Relaxed crystal structures

Sb5O7I (Pnn2), relaxed in HSE06:
{"group": "Pnn2", "cell": {"a": 11.8, "b": 13.271, "c": 6.889}, "sites": [["Sb", "4c", 0.0131, 0.2434, 0], ["Sb", "4c", 0.1555, 0.2291, 0.458], ["Sb", "4c", 0.1695, 0.5562, 0.1641], ["Sb", "4c", 0.186, 0.755, 0.5143], ["Sb", "4c", 0.1771, 0.9326, 0.1526], ["O", "4c", 0.031, 0.6363, 0.1409], ["O", "4c", 0.039, 0.8504, 0.2034], ["O", "4c", 0.1623, 0.2427, 0.1579], ["O", "4c", 0.2187, 0.8254, 0.9652], ["O", "4c", 0.2494, 0.3708, 0.8795], ["O", "4c", 0.2428, 0.6148, 0.9313], ["O", "4c", 0.2538, 0.1638, 0.8175], ["I", "2a", 0, 0, 0.7219], ["I", "2b", 0, 0.5, 0.6023]]}

Bi2O2Se (I4/mmm), relaxed in HSE06:
{"group": "I4/mmm", "cell": {"a": 3.876, "c": 12.244}, "sites": [["Bi", "4e", 0, 0, 0.3523], ["O", "4d", 0, 0.5, 0.25], ["Se", "2a", 0, 0, 0]]}

Bi2O2(SeO3) (Aem2), relaxed in HSE06:
{"group": "Aem2", "cell": {"a": 11.674, "b": 16.487, "c": 5.5}, "sites": [["Bi", "4c", 0.1198, 0.25, 0], ["Bi", "4c", 0.3701, 0.25, 0.4602], ["Bi", "8d", 0.1063, 0.0851, 0.452], ["Se", "8d", 0.3532, 0.0897, 0.9577], ["O", "4a", 0, 0, 0.25], ["O", "4c", 0.2021, 0.25, 0.3507], ["O", "8d", 0.0163, 0.1602, 0.1779], ["O", "8d", 0.2323, 0.0558, 0.0902], ["O", "8d", 0.2953, 0.1568, 0.7557], ["O", "8d", 0.413, 0.1512, 0.1704]]}

Bi2(SO4)3 (C2/c), relaxed in HSE06:
{"group": "C2/c", "cell": {"a": 17.535, "b": 6.838, "c": 8.733, "beta": 102.22}, "sites": [["Bi", "8f", 0.1502, 0.1197, 0.0689], ["S", "4e", 0, 0.9643, 0.25], ["S", "8f", 0.1886, 0.3908, 0.6956], ["O", "8f", 0.0271, 0.1571, 0.8892], ["O", "8f", 0.0653, 0.0923, 0.2297], ["O", "8f", 0.1419, 0.4303, 0.157], ["O", "8f", 0.1505, 0.2315, 0.5978], ["O", "8f", 0.1978, 0.3461, 0.8649], ["O", "8f", 0.2303, 0.0779, 0.3261]]}

Bi2(SO4)3 (R-3), relaxed in HSE06:
{"group": "R-3", "cell": {"a": 9.22, "c": 24.2}, "sites": [["Bi", "6c", 0, 0, 0.1425], ["Bi", "6c", 0, 0, 0.3505], ["S", "18f", 0.2825, 0.0058, 0.251], ["O", "18f", 0.2033, -0.0087, 0.1969], ["O", "18f", 0.2185, 0.0812, 0.2914], ["O", "18f", 0.4646, 0.1171, 0.2462], ["O", "18f", 0.2447, 0.8395, 0.2695]]}

Bi3AsSe3 (P21/m), relaxed in HSE06:
{"group": "P2_1/m", "cell": {"a": 8.615, "b": 4.192, "c": 12.153, "beta": 99.14}, "sites": [["Bi", "2e", 0.0987, 0.25, 0.3528], ["Bi", "2e", 0.2248, 0.25, 0.8837], ["Bi", "2e", 0.6021, 0.25, 0.3505], ["As", "2e", 0.1785, 0.25, 0.6494], ["Se", "2e", 0.025, 0.25, 0.1322], ["Se", "2e", 0.5427, 0.25, 0.1247], ["Se", "2e", 0.6814, 0.25, 0.6216]]}

Bi3AsSe3 (R3m), relaxed in HSE06:
{"group": "R3m", "cell": {"a": 4.158, "c": 40.288}, "sites": [["Se", "3a", 0, 0, 0], ["Bi", "3a", 0, 0, 0.713], ["Se", "3a", 0, 0, 0.4188], ["Bi", "3a", 0, 0, 0.1513], ["As", "3a", 0, 0, 0.8539], ["Se", "3a", 0, 0, 0.58], ["Bi", "3a", 0, 0, 0.2846]]}
